Relaxed structures: AgHg2InSe2S2

In AgHg2InSe2S2, every In atom was replaced by Al, Ga, Lu or Tl. Each began in the structure of AgHg2InSe2S2, and the atoms and the lattice relaxed within its symmetry.

AgHg2InSe2S2 (Cm), relaxed in optB88-vdW (VASP):
{"group": "Cm", "cell": {"a": 15.722, "b": 4.292, "c": 7.334, "beta": 116.75}, "sites": [["Ag", "2a", 0.0086, 0, 0.996], ["Hg", "2a", 0.2255, 0, 0.8663], ["Hg", "2a", 0.2631, 0.5, 0.4464], ["In", "2a", 0.4896, 0, 0.4575], ["S", "2a", 0.0408, 0, 0.6842], ["S", "2a", 0.311, 0, 0.2994], ["Se", "2a", 0.0706, 0.5, 0.2191], ["Se", "2a", 0.3189, 0.5, 0.8435]]}

AgHg2InSe2S2 (Cm), relaxed in r2SCAN+SOC (our DFT code):
{"group": "Cm", "cell": {"a": 15.561, "b": 4.24, "c": 7.294, "beta": 116.91}, "sites": [["Ag", "2a", 0.4939, 0.5, 0.0075], ["Hg", "2a", 0.2403, 0, 0.5615], ["Hg", "2a", 0.2707, 0.5, 0.1257], ["In", "2a", 0.0083, 0.5, 0.5364], ["S", "2a", 0.1879, 0.5, 0.6982], ["S", "2a", 0.4556, 0.5, 0.3117], ["Se", "2a", 0.1843, 0, 0.1671], ["Se", "2a", 0.4309, 0, 0.7794]]}

AgHg2InSe2S2 (Cm), relaxed in MS0 (VASP):
{"group": "Cm", "cell": {"a": 15.59, "b": 4.247, "c": 7.304, "beta": 116.93}, "sites": [["Ag", "2a", 0.0054, 0, 0.9936], ["Hg", "2a", 0.2322, 0, 0.8743], ["Hg", "2a", 0.2563, 0.5, 0.4365], ["In", "2a", 0.4917, 0, 0.465], ["S", "2a", 0.0461, 0, 0.6909], ["S", "2a", 0.3124, 0, 0.3039], ["Se", "2a", 0.0674, 0.5, 0.2173], ["Se", "2a", 0.3165, 0.5, 0.8311]]}

AgHg2InSe2S2 (Cm), relaxed in HSE06 (our DFT code):
{"group": "Cm", "cell": {"a": 15.551, "b": 4.258, "c": 7.33, "beta": 116.81}, "sites": [["Ag", "2a", 0.006, 0, 0.9904], ["Hg", "2a", 0.2329, 0, 0.8797], ["Hg", "2a", 0.2561, 0.5, 0.4336], ["In", "2a", 0.4926, 0, 0.4673], ["S", "2a", 0.0461, 0, 0.6878], ["S", "2a", 0.3132, 0, 0.3052], ["Se", "2a", 0.0669, 0.5, 0.2209], ["Se", "2a", 0.3143, 0.5, 0.8276]]}

AgHg2InSe2S2 (Cm), relaxed in HISS (our DFT code):
{"group": "Cm", "cell": {"a": 15.458, "b": 4.225, "c": 7.305, "beta": 116.96}, "sites": [["Ag", "2a", 0.0045, 0, 0.9837], ["Hg", "2a", 0.2364, 0, 0.8933], ["Hg", "2a", 0.2536, 0.5, 0.4313], ["In", "2a", 0.4939, 0, 0.4683], ["S", "2a", 0.0479, 0, 0.686], ["S", "2a", 0.3139, 0, 0.3075], ["Se", "2a", 0.0654, 0.5, 0.2184], ["Se", "2a", 0.3125, 0.5, 0.8239]]}

AgHg2AlSe2S2 (Cm), relaxed in PBEsol (our DFT code):
{"group": "Cm", "cell": {"a": 14.997, "b": 4.06, "c": 7.023, "beta": 113.47}, "sites": [["Ag", "2a", 0.4919, 0.5, 0.9883], ["Al", "2a", 0.0109, 0.5, 0.533], ["Hg", "2a", 0.2284, 0, 0.5529], ["Hg", "2a", 0.2908, 0.5, 0.1796], ["S", "2a", 0.1733, 0.5, 0.6999], ["S", "2a", 0.4708, 0.5, 0.3306], ["Se", "2a", 0.1821, 0, 0.154], ["Se", "2a", 0.4237, 0, 0.7491]]}

AgHg2AlSe2S2 (Cm), relaxed in r2SCAN+SOC (our DFT code):
{"group": "Cm", "cell": {"a": 15.066, "b": 4.059, "c": 7.133, "beta": 112.4}, "sites": [["Ag", "2a", 0.0072, 0, 0.0124], ["Al", "2a", 0.4899, 0, 0.4687], ["Hg", "2a", 0.2069, 0, 0.8107], ["Hg", "2a", 0.2708, 0.5, 0.4479], ["S", "2a", 0.0293, 0, 0.6662], ["S", "2a", 0.3308, 0, 0.3085], ["Se", "2a", 0.0775, 0.5, 0.2559], ["Se", "2a", 0.3157, 0.5, 0.8423]]}

AgHg2AlSe2S2 (Cm), relaxed in MS0 (VASP):
{"group": "Cm", "cell": {"a": 15.061, "b": 4.066, "c": 7.158, "beta": 112.23}, "sites": [["Ag", "2a", 0.0049, 0, 0.0159], ["Al", "2a", 0.4906, 0, 0.4722], ["Hg", "2a", 0.2091, 0, 0.8066], ["Hg", "2a", 0.2676, 0.5, 0.4446], ["S", "2a", 0.0311, 0, 0.6676], ["S", "2a", 0.3322, 0, 0.3132], ["Se", "2a", 0.076, 0.5, 0.2528], ["Se", "2a", 0.3165, 0.5, 0.8394]]}

AgHg2AlSe2S2 (Cm), relaxed in HSE06 (our DFT code):
{"group": "Cm", "cell": {"a": 15.144, "b": 4.07, "c": 7.211, "beta": 112.57}, "sites": [["Ag", "2a", 0.4953, 0.5, 0.9821], ["Al", "2a", 0.0088, 0.5, 0.5274], ["Hg", "2a", 0.2294, 0, 0.558], ["Hg", "2a", 0.2927, 0.5, 0.1942], ["S", "2a", 0.1673, 0.5, 0.6882], ["S", "2a", 0.4697, 0.5, 0.3312], ["Se", "2a", 0.1859, 0, 0.1663], ["Se", "2a", 0.4228, 0, 0.7402]]}

AgHg2AlSe2S2 (Cm), relaxed in HISS (our DFT code):
{"group": "Cm", "cell": {"a": 15.076, "b": 4.057, "c": 7.168, "beta": 112.88}, "sites": [["Ag", "2a", 0.4951, 0.5, 0.9855], ["Al", "2a", 0.0088, 0.5, 0.5276], ["Hg", "2a", 0.2309, 0, 0.5599], ["Hg", "2a", 0.2911, 0.5, 0.1877], ["S", "2a", 0.1679, 0.5, 0.6867], ["S", "2a", 0.4685, 0.5, 0.3322], ["Se", "2a", 0.1863, 0, 0.167], ["Se", "2a", 0.4233, 0, 0.7409]]}

AgHg2GaSe2S2 (Cm), relaxed in r2SCAN (our DFT code):
{"group": "Cm", "cell": {"a": 15.127, "b": 4.089, "c": 7.168, "beta": 113.11}, "sites": [["Ag", "2a", 0.0098, 0, 0.0086], ["Ga", "2a", 0.4885, 0, 0.4617], ["Hg", "2a", 0.2078, 0, 0.815], ["Hg", "2a", 0.272, 0.5, 0.4544], ["S", "2a", 0.0297, 0, 0.6676], ["S", "2a", 0.3267, 0, 0.3066], ["Se", "2a", 0.0767, 0.5, 0.2519], ["Se", "2a", 0.3169, 0.5, 0.8467]]}

AgHg2GaSe2S2 (Cm), relaxed in PBEsol (our DFT code):
{"group": "Cm", "cell": {"a": 15.017, "b": 4.085, "c": 7.055, "beta": 114.11}, "sites": [["Ag", "2a", 0.0105, 0, 0.007], ["Ga", "2a", 0.4882, 0, 0.4618], ["Hg", "2a", 0.2113, 0, 0.8275], ["Hg", "2a", 0.2709, 0.5, 0.4508], ["S", "2a", 0.0308, 0, 0.6712], ["S", "2a", 0.3228, 0, 0.3008], ["Se", "2a", 0.0748, 0.5, 0.2452], ["Se", "2a", 0.3187, 0.5, 0.8483]]}

AgHg2GaSe2S2 (Cm), relaxed in r2SCAN+SOC (our DFT code):
{"group": "Cm", "cell": {"a": 15.083, "b": 4.082, "c": 7.162, "beta": 112.92}, "sites": [["Ag", "2a", 0.0096, 0, 0.009], ["Ga", "2a", 0.4888, 0, 0.463], ["Hg", "2a", 0.2076, 0, 0.8129], ["Hg", "2a", 0.2716, 0.5, 0.4534], ["S", "2a", 0.0302, 0, 0.6688], ["S", "2a", 0.3269, 0, 0.308], ["Se", "2a", 0.077, 0.5, 0.2521], ["Se", "2a", 0.3164, 0.5, 0.8454]]}

AgHg2GaSe2S2 (Cm), relaxed in MS0 (VASP):
{"group": "Cm", "cell": {"a": 15.053, "b": 4.098, "c": 7.159, "beta": 112.67}, "sites": [["Ag", "2a", 0.0085, 0, 0.0085], ["Ga", "2a", 0.4887, 0, 0.4551], ["Hg", "2a", 0.2084, 0, 0.8145], ["Hg", "2a", 0.2708, 0.5, 0.4605], ["S", "2a", 0.0308, 0, 0.6642], ["S", "2a", 0.327, 0, 0.3145], ["Se", "2a", 0.0773, 0.5, 0.2444], ["Se", "2a", 0.3166, 0.5, 0.8508]]}

AgHg2GaSe2S2 (Cm), relaxed in HSE06 (our DFT code):
{"group": "Cm", "cell": {"a": 15.174, "b": 4.096, "c": 7.237, "beta": 113.11}, "sites": [["Ag", "2a", 0.0071, 0, 0.0128], ["Ga", "2a", 0.4902, 0, 0.4672], ["Hg", "2a", 0.2087, 0, 0.8099], ["Hg", "2a", 0.2707, 0.5, 0.4472], ["S", "2a", 0.0317, 0, 0.6716], ["S", "2a", 0.3287, 0, 0.3118], ["Se", "2a", 0.0763, 0.5, 0.2551], ["Se", "2a", 0.3147, 0.5, 0.8369]]}

AgHg2GaSe2S2 (Cm), relaxed in HISS (our DFT code):
{"group": "Cm", "cell": {"a": 15.098, "b": 4.069, "c": 7.194, "beta": 113.26}, "sites": [["Ag", "2a", 0.0067, 0, 0.0105], ["Ga", "2a", 0.4904, 0, 0.4671], ["Hg", "2a", 0.2094, 0, 0.8146], ["Hg", "2a", 0.2697, 0.5, 0.4457], ["S", "2a", 0.0324, 0, 0.67], ["S", "2a", 0.329, 0, 0.313], ["Se", "2a", 0.0763, 0.5, 0.2557], ["Se", "2a", 0.3142, 0.5, 0.836]]}

AgHg2LuSe2S2 (Cm), relaxed in PBEsol (our DFT code):
{"group": "Cm", "cell": {"a": 15.055, "b": 4.337, "c": 7.051, "beta": 114.37}, "sites": [["Ag", "2a", 0.0041, 0, 0.9344], ["Hg", "2a", 0.2204, 0.5, 0.4233], ["Hg", "2a", 0.2674, 0, 0.9603], ["Lu", "2a", 0.4953, 0, 0.4908], ["S", "2a", 0.0739, 0, 0.677], ["S", "2a", 0.3079, 0, 0.3419], ["Se", "2a", 0.0426, 0.5, 0.1645], ["Se", "2a", 0.3165, 0.5, 0.8204]]}

AgHg2LuSe2S2 (Cm), relaxed in r2SCAN+SOC (our DFT code):
{"group": "Cm", "cell": {"a": 15.182, "b": 4.363, "c": 7.209, "beta": 114.46}, "sites": [["Ag", "2a", 0.0058, 0, 0.9475], ["Hg", "2a", 0.2255, 0.5, 0.4283], ["Hg", "2a", 0.263, 0, 0.9517], ["Lu", "2a", 0.4952, 0, 0.4849], ["S", "2a", 0.0671, 0, 0.6753], ["S", "2a", 0.3086, 0, 0.3306], ["Se", "2a", 0.0484, 0.5, 0.175], ["Se", "2a", 0.3145, 0.5, 0.8191]]}

AgHg2LuSe2S2 (Cm), relaxed in MS0 (VASP):
{"group": "Cm", "cell": {"a": 15.246, "b": 4.371, "c": 7.205, "beta": 114.69}, "sites": [["Ag", "2a", 0.0053, 0, 0.9475], ["Hg", "2a", 0.2227, 0.5, 0.4301], ["Hg", "2a", 0.2677, 0, 0.9548], ["Lu", "2a", 0.4943, 0, 0.4829], ["S", "2a", 0.0659, 0, 0.675], ["S", "2a", 0.3087, 0, 0.3311], ["Se", "2a", 0.048, 0.5, 0.1719], ["Se", "2a", 0.3156, 0.5, 0.8191]]}

AgHg2LuSe2S2 (Cm), relaxed in HSE06 (our DFT code):
{"group": "Cm", "cell": {"a": 15.475, "b": 4.382, "c": 7.288, "beta": 115.67}, "sites": [["Ag", "2a", 0.0021, 0, 0.9714], ["Hg", "2a", 0.2377, 0.5, 0.4143], ["Hg", "2a", 0.2546, 0, 0.9243], ["Lu", "2a", 0.4966, 0, 0.4902], ["S", "2a", 0.0606, 0, 0.6924], ["S", "2a", 0.3104, 0, 0.3138], ["Se", "2a", 0.0548, 0.5, 0.1946], ["Se", "2a", 0.3112, 0.5, 0.8117]]}

AgHg2LuSe2S2 (Cm), relaxed in HISS (our DFT code):
{"group": "Cm", "cell": {"a": 15.417, "b": 4.363, "c": 7.253, "beta": 115.73}, "sites": [["Ag", "2a", 0.001, 0, 0.9739], ["Hg", "2a", 0.2395, 0.5, 0.4125], ["Hg", "2a", 0.2535, 0, 0.9216], ["Lu", "2a", 0.4971, 0, 0.4912], ["S", "2a", 0.0607, 0, 0.6948], ["S", "2a", 0.3103, 0, 0.3115], ["Se", "2a", 0.0564, 0.5, 0.1973], ["Se", "2a", 0.3097, 0.5, 0.8097]]}

AgHg2TlSe2S2 (Cm), relaxed in PBEsol (our DFT code):
{"group": "Cm", "cell": {"a": 15.617, "b": 4.265, "c": 7.277, "beta": 117.73}, "sites": [["Ag", "2a", 0.0046, 0, 0.9876], ["Hg", "2a", 0.234, 0, 0.8871], ["Hg", "2a", 0.2575, 0.5, 0.4347], ["S", "2a", 0.0492, 0, 0.7045], ["S", "2a", 0.3068, 0, 0.3008], ["Se", "2a", 0.0666, 0.5, 0.2036], ["Se", "2a", 0.3161, 0.5, 0.8314], ["Tl", "2a", 0.4934, 0, 0.4628]]}

AgHg2TlSe2S2 (Cm), relaxed in optB88-vdW (VASP):
{"group": "Cm", "cell": {"a": 15.9, "b": 4.341, "c": 7.381, "beta": 117.49}, "sites": [["Ag", "2a", 0.0081, 0, 0.0237], ["Hg", "2a", 0.2275, 0, 0.5836], ["Hg", "2a", 0.2632, 0.5, 0.0778], ["S", "2a", 0.0448, 0, 0.3939], ["S", "2a", 0.3054, 0, 0.3115], ["Se", "2a", 0.0708, 0.5, 0.9336], ["Se", "2a", 0.3188, 0.5, 0.7921], ["Tl", "2a", 0.4895, 0, 0.5274]]}

AgHg2TlSe2S2 (Cm), relaxed in r2SCAN+SOC (our DFT code):
{"group": "Cm", "cell": {"a": 15.736, "b": 4.283, "c": 7.324, "beta": 117.71}, "sites": [["Ag", "2a", 0.4944, 0.5, 0.0123], ["Hg", "2a", 0.2403, 0, 0.5584], ["Hg", "2a", 0.2692, 0.5, 0.1208], ["S", "2a", 0.1924, 0.5, 0.6973], ["S", "2a", 0.4522, 0.5, 0.3027], ["Se", "2a", 0.1843, 0, 0.1639], ["Se", "2a", 0.4307, 0, 0.7891], ["Tl", "2a", 0.0085, 0.5, 0.543]]}

AgHg2TlSe2S2 (Cm), relaxed in MS0 (VASP):
{"group": "Cm", "cell": {"a": 15.756, "b": 4.288, "c": 7.348, "beta": 117.64}, "sites": [["Ag", "2a", 0.0059, 0, 0.9904], ["Hg", "2a", 0.2342, 0, 0.8779], ["Hg", "2a", 0.2556, 0.5, 0.4359], ["S", "2a", 0.0501, 0, 0.704], ["S", "2a", 0.3077, 0, 0.3024], ["Se", "2a", 0.0665, 0.5, 0.2097], ["Se", "2a", 0.3162, 0.5, 0.8303], ["Tl", "2a", 0.4919, 0, 0.4621]]}

AgHg2TlSe2S2 (Cm), relaxed in HSE06 (our DFT code):
{"group": "Cm", "cell": {"a": 15.744, "b": 4.291, "c": 7.37, "beta": 117.47}, "sites": [["Ag", "2a", 0.4972, 0.5, 0.015], ["Hg", "2a", 0.2442, 0, 0.567], ["Hg", "2a", 0.2645, 0.5, 0.1101], ["S", "2a", 0.1899, 0.5, 0.6952], ["S", "2a", 0.4499, 0.5, 0.3011], ["Se", "2a", 0.1871, 0, 0.1743], ["Se", "2a", 0.4332, 0, 0.7891], ["Tl", "2a", 0.006, 0.5, 0.5357]]}

AgHg2TlSe2S2 (Cm), relaxed in HISS (our DFT code):
{"group": "Cm", "cell": {"a": 15.611, "b": 4.266, "c": 7.313, "beta": 117.4}, "sites": [["Ag", "2a", 0.0032, 0, 0.9818], ["Hg", "2a", 0.2351, 0, 0.8909], ["Hg", "2a", 0.256, 0.5, 0.4361], ["S", "2a", 0.0497, 0, 0.6935], ["S", "2a", 0.3108, 0, 0.3078], ["Se", "2a", 0.0675, 0.5, 0.2125], ["Se", "2a", 0.3124, 0.5, 0.8285], ["Tl", "2a", 0.4934, 0, 0.4613]]}

AgHg2GaSe2S2 (Cm), held on the lattice of AgHg2InSe2S2, relaxed in r2SCAN (our DFT code):
{"group": "Cm", "cell": {"a": 15.586, "b": 4.248, "c": 7.306, "beta": 116.87}, "sites": [["Ag", "2a", 0.0124, 0, 0.006], ["Ga", "2a", 0.4881, 0, 0.4636], ["Hg", "2a", 0.2147, 0, 0.816], ["Hg", "2a", 0.2697, 0.5, 0.4476], ["S", "2a", 0.0342, 0, 0.6702], ["S", "2a", 0.324, 0, 0.3155], ["Se", "2a", 0.0687, 0.5, 0.2506], ["Se", "2a", 0.3162, 0.5, 0.8429]]}

AgHg2GaSe2S2 (Cm), held on the lattice of AgHg2InSe2S2, relaxed in PBEsol (our DFT code):
{"group": "Cm", "cell": {"a": 15.446, "b": 4.222, "c": 7.227, "beta": 117.04}, "sites": [["Ag", "2a", 0.0112, 0, 0.0036], ["Ga", "2a", 0.4889, 0, 0.4658], ["Hg", "2a", 0.2187, 0, 0.8324], ["Hg", "2a", 0.2667, 0.5, 0.4413], ["S", "2a", 0.0359, 0, 0.6764], ["S", "2a", 0.3218, 0, 0.3101], ["Se", "2a", 0.0673, 0.5, 0.2424], ["Se", "2a", 0.3177, 0.5, 0.8405]]}

AgHg2GaSe2S2 (Cm), held on the lattice of AgHg2InSe2S2, relaxed in r2SCAN+SOC (our DFT code):
{"group": "Cm", "cell": {"a": 15.563, "b": 4.239, "c": 7.292, "beta": 116.88}, "sites": [["Ag", "2a", 0.0123, 0, 0.0055], ["Ga", "2a", 0.4883, 0, 0.4644], ["Hg", "2a", 0.2147, 0, 0.8148], ["Hg", "2a", 0.2694, 0.5, 0.447], ["S", "2a", 0.0349, 0, 0.6711], ["S", "2a", 0.3238, 0, 0.3168], ["Se", "2a", 0.0689, 0.5, 0.2505], ["Se", "2a", 0.3158, 0.5, 0.8424]]}

AgHg2GaSe2S2 (Cm), held on the lattice of AgHg2InSe2S2, relaxed in MS0 (VASP):
{"group": "Cm", "cell": {"a": 15.593, "b": 4.247, "c": 7.304, "beta": 116.94}, "sites": [["Ag", "2a", 0.4897, 0.5, 0.9933], ["Ga", "2a", 0.011, 0.5, 0.5353], ["Hg", "2a", 0.2335, 0, 0.5548], ["Hg", "2a", 0.2831, 0.5, 0.1837], ["S", "2a", 0.175, 0.5, 0.6791], ["S", "2a", 0.4634, 0.5, 0.3275], ["Se", "2a", 0.184, 0, 0.1591], ["Se", "2a", 0.4321, 0, 0.7546]]}

AgHg2GaSe2S2 (Cm), held on the lattice of AgHg2InSe2S2, relaxed in HSE06 (our DFT code):
{"group": "Cm", "cell": {"a": 15.549, "b": 4.259, "c": 7.332, "beta": 116.85}, "sites": [["Ag", "2a", 0.4892, 0.5, 0.9912], ["Ga", "2a", 0.0107, 0.5, 0.5342], ["Hg", "2a", 0.2308, 0, 0.5555], ["Hg", "2a", 0.2848, 0.5, 0.1863], ["S", "2a", 0.175, 0.5, 0.6796], ["S", "2a", 0.4647, 0.5, 0.3298], ["Se", "2a", 0.186, 0, 0.1628], ["Se", "2a", 0.4308, 0, 0.7481]]}

AgHg2GaSe2S2 (Cm), held on the lattice of AgHg2InSe2S2, relaxed in HISS (our DFT code):
{"group": "Cm", "cell": {"a": 15.458, "b": 4.225, "c": 7.305, "beta": 116.95}, "sites": [["Ag", "2a", 0.0105, 0, 0.0068], ["Ga", "2a", 0.4894, 0, 0.4656], ["Hg", "2a", 0.216, 0, 0.818], ["Hg", "2a", 0.2681, 0.5, 0.4431], ["S", "2a", 0.0358, 0, 0.6685], ["S", "2a", 0.3252, 0, 0.3213], ["Se", "2a", 0.0693, 0.5, 0.2533], ["Se", "2a", 0.3137, 0.5, 0.8359]]}
